Relaxed surfaces of RuPt (R-3m)

Miller indices refer to the conventional cell with roughly a = 2.7 Å, c = 26.8 Å. A slab's termination, or an adsorbate's site, needn't be the most stable one. Unless it was free, the lattice is the bulk crystal's, which may come from another functional.

A (0001) slab with H added as an adsorbate (HPt14Ru14), relaxed in RPBE with the first 14 atoms held:
29
Lattice="-1.387 7.2069 0 -6.9349 2.4023 0 0 0 20.9901" pbc="T T F"
Pt 0 0 5.957
Pt -4.161 2.402 5.957
Pt -1.387 2.402 5.957
Pt -5.548 4.805 5.957
Pt -2.774 4.805 5.957
Pt -6.935 7.207 5.957
Pt -4.161 7.207 5.957
Ru -1.387 0.801 8.242
Ru -5.548 3.203 8.242
Ru -2.774 3.203 8.242
Ru -6.935 5.605 8.242
Ru -4.161 5.605 8.242
Ru -1.387 5.605 8.242
Ru -5.548 8.008 8.242
Ru -6.933 2.401 10.245
Ru -4.163 2.403 10.244
Ru -1.386 2.403 10.244
Ru -5.548 4.805 10.243
Ru -2.774 4.807 10.245
Ru -6.937 7.206 10.245
Ru -4.161 7.205 10.244
Pt -5.561 3.21 12.541
Pt -6.922 5.614 12.541
Pt -4.16 5.59 12.541
Pt -1.387 5.605 12.539
Pt -1.362 0.788 12.583
Pt -2.775 3.231 12.583
Pt -5.572 7.993 12.583
H -2.774 1.602 13.488

A (0001) slab with H added as an adsorbate (HPt14Ru14), relaxed in RPBE with the first 14 atoms held:
29
Lattice="-1.387 7.2069 0 -6.9349 2.4023 0 0 0 20.9901" pbc="T T F"
Pt 0 0 5.957
Pt -4.161 2.402 5.957
Pt -1.387 2.402 5.957
Pt -5.548 4.805 5.957
Pt -2.774 4.805 5.957
Pt -6.935 7.207 5.957
Pt -4.161 7.207 5.957
Ru -1.387 0.801 8.242
Ru -5.548 3.203 8.242
Ru -2.774 3.203 8.242
Ru -6.935 5.605 8.242
Ru -4.161 5.605 8.242
Ru -1.387 5.605 8.242
Ru -5.548 8.008 8.242
Ru 0 0 10.243
Ru -4.16 2.402 10.243
Ru -1.387 2.403 10.243
Ru -5.546 4.806 10.245
Ru -2.775 4.804 10.243
Ru -6.934 7.205 10.245
Ru -4.163 7.207 10.245
Pt -2.774 3.203 12.542
Pt -6.938 5.622 12.54
Pt -4.174 5.595 12.54
Pt -5.532 8.002 12.54
Pt -1.411 0.813 12.588
Pt -5.525 3.217 12.588
Pt -1.386 5.579 12.588
H 0 0 13.492
